Crystal record: RaSiCl6 (R-3)

RaSiCl6 was derived from RaSnF6 (R-3; itself a constructed crystal) by replacing F by Cl, then replacing Sn by Si.

How was it computed?
HSE06: hybrid DFT (VASP), gave the structure
r2SCAN: meta-GGA DFT (VASP), relaxed for itself
PET-MAD-S 1.6: machine-learned potential, relaxed for itself
MS1: meta-GGA DFT (VASP), relaxed for itself

Computing times, on virtual CPUs of a shared Intel Xeon server
Method | k-points | One run
HSE06 (VASP) | 3×3×3 | 5 min on 2 CPUs
r2SCAN (VASP) | 5×5×5 | 2.3 min on 1 CPU
MS1 (VASP) | 5×5×5 | 2.4 min on 1 CPU
M05 (VASP) | 3×3×3 | 2.1 min on 4 CPUs
HSE06+BSE (VASP) | 5×5×5 | 15 min on 16 CPUs
PET-MAD-S 1.6 | n/a | under 1 s on 1 CPU
One run is the wall time to compute the 8-atom cell from scratch, at fixed geometry with those k-points, plus any analysis of its bands, orbitals and charges, which differs between methods. Semilocal runs correct the energies, forces and stresses of HSE06 (VASP) for a coarse k-mesh, and a single run's time leaves them out. The time of a method with +BSE in its name includes its semilocal bands and screening, but not the run whose gap it borrows.

Spin-orbit coupling is left out of the properties listed below, though the crystal holds Ra. MS1 is a meta-GGA “made simple”, with one fitted parameter. MS1 typically makes a semiconductor's gap 0.6 eV too narrow. The HSE06 k-mesh is coarse, which can put its gap about 0.05 eV off.

What does the calculation predict?
Property | HSE06 | r2SCAN | PET-MAD-S 1.6 | MS1
Band gap (eV) | 4.54 | 3.82 | n/a | 3.86
Formation energy (eV/atom) | −1.651 | −1.809 | −1.828 | −1.622
Volume per atom (Å³) | 25.81 | 24.85 | 25.28 | 26.10
Bulk modulus (GPa) | n/a | n/a | 21 | n/a
Harmonic-mean electron mass (m_e) | 0.534 | 0.673 | n/a | 0.610
Harmonic-mean hole mass (m_e) | 8.09 | n/a | n/a | n/a
Highest TO phonon at Γ (cm⁻¹) | n/a | n/a | 370 | n/a

In HSE06 the gap is direct; the valence edge is mainly Cl p; the conduction edge is mainly Si s and Cl p. Excitons were added by the Bethe-Salpeter equation (HSE06+BSE, in VASP), on r2SCAN bands moved rigidly to the gap of HSE06. In tests, such excitons' binding energies lay 10 to 90% above those of published calculations. The ions are held still. In a polar crystal their screening weakens the real binding, at times severalfold if it is well under 1 eV. The equation's k-mesh and limited bands can put its refractive index 5% off, or 10% near the absorption edge. HSE06's gap is often 1 to 3 eV too narrow in a wide-gap crystal, and about 1 eV in a thin film, which puts the excitons too low by as much, and an index up to 15% too high. In HSE06+BSE, the lowest direct exciton's binding energy is 1.36 eV and the mean refractive index at 589 nm is 1.91. The binding energy counts from the smallest direct gap, and that exciton is dark or weak.

What is known of its stability?
At 0 K, PBEsol in the program VASP finds no imaginary vibration at the zone centre.

Where are the atoms?
Trigonal, R-3 (No. 148, hexagonal axes), with a = 9.376 Å, c = 8.134 Å
Cl 18f (0.2162, 0.1475, 0.341)
Si 3b (0, 0, 1/2)
Ra 3a (0, 0, 0)

Si has 6 Cl at 2.21 Å.